Relaxed point defects in BiAsO3 (P21/c)

Each is one defect in a periodic cell, named by the atoms that it adds and removes. Nearby atoms may have rearranged, and its site needn't be the most stable one. Unless it was free, the lattice is the bulk crystal's, which may come from another functional.

Ge in place of one As atom (As15Bi16GeO48, charge +1), loosely relaxed in r2SCAN+rVV10:
80
Lattice="8.4263 0 -5.4669 -1.0609 0 -10.8069 0 12.3334 0" pbc="T T T"
O 6.945 11.406 -15.1
O 5.966 5.385 -14.662
As 5.269 11.384 -14.597
Bi 5.229 7.93 -14.516
O 5.777 2.431 -13.587
O 7.24 8.025 -13.607
O 5.087 9.954 -13.601
O 3.576 4.295 -13.542
Bi 5.588 4.518 -12.668
O 4.842 6.944 -12.517
Ge 5.43 1.206 -12.399
As 3.114 7.111 -12.051
As 7.617 7.125 -12.11
O 3.779 0.808 -11.976
Bi 3.234 10.489 -11.762
Bi 7.753 10.499 -11.75
O 7.632 8.482 -10.955
O 3.2 8.469 -10.893
O 5.293 10.561 -10.909
O 6.04 1.58 -10.797
O 1.525 1.877 -10.825
O 3.766 3.748 -10.757
O -0.805 3.824 -10.755
O 0.801 10.406 -10.818
Bi -0.866 1.813 -9.889
Bi 3.488 1.758 -9.851
O 2.887 11.446 -9.766
O 7.396 11.366 -9.734
As 3.742 5.148 -9.649
As -0.727 5.214 -9.636
As 1.159 11.337 -9.325
As 5.65 11.37 -9.342
O 2.005 5.245 -9.228
O 6.458 5.293 -9.236
Bi 1.302 7.969 -9.059
Bi 5.72 7.971 -9.07
O 3.308 8.002 -8.15
O 7.769 8.017 -8.206
O 1.171 9.975 -8.173
O 5.582 9.982 -8.207
O 1.756 2.326 -8.094
O 6.304 2.348 -8.071
O -0.388 4.336 -8.119
O 4.084 4.286 -8.12
Bi 1.641 4.369 -7.225
Bi 6.12 4.367 -7.238
O 0.915 7.013 -7.075
O 5.398 7.037 -7.071
As 1.676 0.943 -6.953
As 6.2 0.945 -6.967
As 8.112 7.14 -6.69
O -0.07 0.887 -6.558
O 4.445 0.958 -6.591
As 3.677 7.163 -6.615
Bi 8.287 10.538 -6.391
Bi 3.779 10.595 -6.307
O 8.023 8.517 -5.55
O 3.737 8.56 -5.502
O 6.555 1.728 -5.395
O 2.039 1.83 -5.441
O 4.212 3.845 -5.379
O 1.364 10.51 -5.422
O 5.811 10.776 -5.369
O -0.294 3.786 -5.337
Bi 4.081 1.816 -4.574
Bi -0.337 1.768 -4.487
O 3.428 11.496 -4.287
As -0.246 5.183 -4.222
As 4.24 5.205 -4.227
As 1.684 11.396 -3.896
O 2.52 5.304 -3.773
Bi 1.788 7.985 -3.61
O 1.637 10.015 -2.765
O 2.234 2.328 -2.66
O 0.13 4.335 -2.694
O 3.816 8.052 -2.716
Bi 2.141 4.344 -1.796
O 1.43 7.101 -1.609
As 2.235 0.953 -1.52
O 0.508 0.839 -1.076

Ge in place of one As atom (As15Bi16GeO48, atomic moments summing to 0.7 μB), loosely relaxed in r2SCAN+rVV10:
80
Lattice="8.4263 0 -5.4669 -1.0609 0 -10.8069 0 12.3334 0" pbc="T T T"
O 6.857 11.429 -15.151
As 5.141 11.381 -14.705
O 5.949 5.334 -14.639
Bi 5.203 7.947 -14.5
O 5.779 2.392 -13.553
O 7.225 8.026 -13.611
O 5.057 9.973 -13.633
O 3.569 4.29 -13.519
Bi 5.602 4.379 -12.643
O 4.843 7.023 -12.493
Ge 5.632 1.034 -12.377
As 3.116 7.132 -12.051
As 7.6 7.135 -12.106
O 3.889 0.81 -11.939
Bi 3.231 10.53 -11.781
Bi 7.722 10.525 -11.783
O 7.59 8.503 -10.962
O 3.139 8.503 -10.909
O 5.269 10.517 -10.9
O 6.046 1.751 -10.767
O 1.577 1.871 -10.82
O 3.788 3.786 -10.762
O 0.773 10.445 -10.831
O -0.784 3.821 -10.737
Bi -0.874 1.816 -9.855
Bi 3.614 1.752 -9.938
O 2.874 11.44 -9.766
O 7.367 11.399 -9.763
As -0.75 5.208 -9.612
As 3.738 5.169 -9.637
As 5.629 11.362 -9.361
As 1.145 11.353 -9.335
O 2 5.24 -9.225
O 6.467 5.296 -9.225
Bi 1.271 7.977 -9.069
Bi 5.719 7.961 -9.09
O 3.286 7.997 -8.17
O 7.756 8.012 -8.215
O 1.143 9.983 -8.189
O 5.574 9.977 -8.232
O 1.733 2.335 -8.054
O -0.385 4.329 -8.101
O 4.091 4.32 -8.103
O 6.285 2.364 -8.045
Bi 1.644 4.356 -7.215
Bi 6.12 4.388 -7.216
O 5.38 7.048 -7.079
O 0.903 7.05 -7.069
As 1.712 0.964 -6.921
As 6.222 0.962 -6.943
As 8.113 7.149 -6.691
As 3.652 7.148 -6.639
O -0.03 0.872 -6.494
O 4.48 0.918 -6.542
Bi 3.766 10.565 -6.354
Bi 8.244 10.553 -6.387
O 8.049 8.523 -5.557
O 3.665 8.54 -5.523
O 5.794 10.601 -5.456
O 2.089 1.846 -5.414
O 6.578 1.783 -5.397
O 4.259 3.829 -5.361
O 1.326 10.497 -5.44
O -0.252 3.806 -5.319
Bi -0.366 1.79 -4.463
Bi 4.118 1.804 -4.524
O 3.412 11.47 -4.339
As -0.232 5.195 -4.202
As 4.252 5.192 -4.209
As 1.674 11.382 -3.924
O 2.524 5.274 -3.777
Bi 1.782 7.984 -3.632
O 1.648 10.004 -2.793
O 0.139 4.339 -2.674
O 3.806 8.032 -2.744
O 2.262 2.334 -2.646
Bi 2.16 4.342 -1.782
O 1.425 7.099 -1.624
As 2.263 0.958 -1.502
O 0.535 0.859 -1.061

Ge in place of one As atom (As31Bi32GeO96, charge -1), relaxed in r2SCAN+rVV10:
160
Lattice="-12.9047 0 5.4986 -5.0089 -12.3334 -5.3717 5.0089 -12.3334 5.3717" pbc="T T T"
O -5.554 -13.227 -4.306
O -2.836 -14.674 -2.771
O -7.306 -14.678 -2.729
O -6.641 -10.017 -2.673
O -4.321 -8.043 -2.652
Bi -6.767 -8.095 -1.736
Bi -2.305 -7.983 -1.749
O -3.063 -17.618 -1.608
O -3.06 -5.295 -1.613
Ge -6.634 -11.495 -1.509
As -2.169 -11.365 -1.452
As -11.142 -11.387 -1.408
As -4.797 -17.528 -1.179
O -8.445 -11.576 -1.007
O -12.885 -11.459 -0.991
O -3.9 -11.459 -1.038
Bi -9.127 -14.102 -0.864
Bi -4.71 -14.096 -0.922
O -0.333 -16.165 -0.082
O -0.324 -3.827 -0.082
O -1.835 -22.823 0.022
O -9.307 -16.166 -0.015
O -4.828 -16.157 -0.05
O -2.657 -14.171 -0.015
O -6.335 -10.47 0.046
O -1.799 -10.463 0.041
O -4.806 -3.84 -0.049
O -2.636 -1.881 -0.002
O -4.134 -20.855 0.114
O -7.13 -14.266 0.068
O -11.611 -14.185 0.06
O -15.253 -10.473 0.134
O -10.785 -10.504 0.098
O -8.624 -8.533 0.128
O -4.149 -8.501 0.11
Bi -8.688 -10.592 0.921
Bi -4.375 -10.533 0.945
Bi 0.199 -10.537 0.941
Bi -4.255 -22.878 0.976
Bi 0.15 -22.863 0.978
Bi -13.228 -10.538 1.014
O -5.039 -13.219 1.109
O -0.554 -13.222 1.083
As 0.307 -19.473 1.221
O -9.506 -13.253 1.166
O -13.989 -13.218 1.17
As 0.322 -7.136 1.222
As -8.636 -19.479 1.291
As -4.157 -19.481 1.255
As -8.64 -7.158 1.263
As -13.116 -7.136 1.317
As -4.159 -7.134 1.253
As -6.766 -13.321 1.541
As -2.293 -13.298 1.498
As -2.273 -0.962 1.511
As -15.723 -13.297 1.594
As -11.24 -13.31 1.575
O -1.412 -7.057 1.646
O -10.368 -19.396 1.718
O -5.892 -19.391 1.674
O -1.417 -19.384 1.655
O -10.371 -7.065 1.698
O -5.891 -7.049 1.683
Bi -11.114 -16.701 1.843
Bi -6.635 -16.693 1.805
Bi -2.169 -16.706 1.794
Bi -6.642 -4.373 1.811
Bi -2.171 -4.36 1.786
Bi -15.609 -16.695 1.886
O -2.314 -14.679 2.631
O 2.173 -14.686 2.604
O -0.142 -16.651 2.679
O -9.1 -16.643 2.744
O -4.621 -16.648 2.709
O -11.273 -14.69 2.705
O -6.763 -14.683 2.695
O 0.683 -8.025 2.731
O -9.101 -4.326 2.738
O -4.625 -4.316 2.705
O -0.147 -4.315 2.674
O -6.794 -2.353 2.666
O -6.107 -22.34 2.828
O -12.756 -20.367 2.827
O -8.27 -20.374 2.795
O -3.807 -20.38 2.758
O -13.585 -16.647 2.773
O -1.62 -9.991 2.817
O -12.753 -8.023 2.825
O -8.275 -8.019 2.789
O -3.798 -8.025 2.762
O -15.062 -9.997 2.899
O -10.619 -10 2.872
O -6.124 -9.991 2.851
Bi 2.7 -7.976 3.628
Bi -10.736 -20.322 3.724
Bi -6.238 -20.324 3.682
Bi -10.724 -7.988 3.707
Bi -6.261 -7.962 3.687
Bi -1.777 -7.972 3.655
O -7.002 -17.625 3.819
O -2.52 -17.582 3.806
O -7.006 -5.293 3.823
O -2.53 -5.277 3.794
O -11.488 -17.627 3.853
As -1.651 -11.371 3.946
As 2.817 -11.379 3.888
O -11.482 -5.284 3.854
As -10.632 -23.707 4.014
As -10.61 -11.372 3.998
As -6.129 -11.371 3.981
As 0.214 -17.551 4.185
As -8.73 -17.541 4.247
As -4.25 -17.537 4.218
As -4.265 -5.198 4.222
As -13.218 -17.539 4.279
O 1.089 -11.469 4.324
As -13.213 -5.203 4.284
As -8.738 -5.206 4.252
O -12.337 -11.474 4.442
O -7.858 -11.468 4.411
O -3.384 -11.453 4.376
Bi -8.615 -14.143 4.537
Bi -4.134 -14.143 4.5
Bi 0.358 -14.15 4.479
Bi -8.618 -1.799 4.535
Bi -13.111 -14.138 4.573
Bi -13.099 -1.802 4.565
O -8.75 -16.167 5.387
O -4.292 -16.16 5.357
O -6.597 -14.196 5.433
O -2.117 -14.205 5.394
O -8.754 -3.827 5.381
O -8.087 -20.842 5.55
O -11.08 -14.203 5.459
O -10.24 -10.487 5.51
O -5.765 -10.487 5.49
O -1.283 -10.492 5.458
O -3.607 -8.52 5.524
O -11.075 -1.857 5.457
O -12.59 -20.851 5.586
O -12.555 -8.512 5.587
O -8.091 -8.516 5.555
Bi -8.229 -10.538 6.41
Bi -3.74 -10.539 6.383
O -8.981 -13.228 6.545
O -4.497 -13.223 6.511
O -0.02 -13.237 6.485
As -8.109 -7.141 6.693
As -6.228 -13.307 6.94
As -1.754 -13.311 6.902
As -10.716 -13.312 6.964
O -9.838 -19.382 7.115
O -9.84 -7.054 7.119
Bi -6.112 -16.705 7.217
Bi -10.595 -16.711 7.254
O -8.573 -16.651 8.146
O -6.244 -14.686 8.072
O -5.597 -10.001 8.239
O -10.071 -9.995 8.261
O -7.35 -11.462 9.805
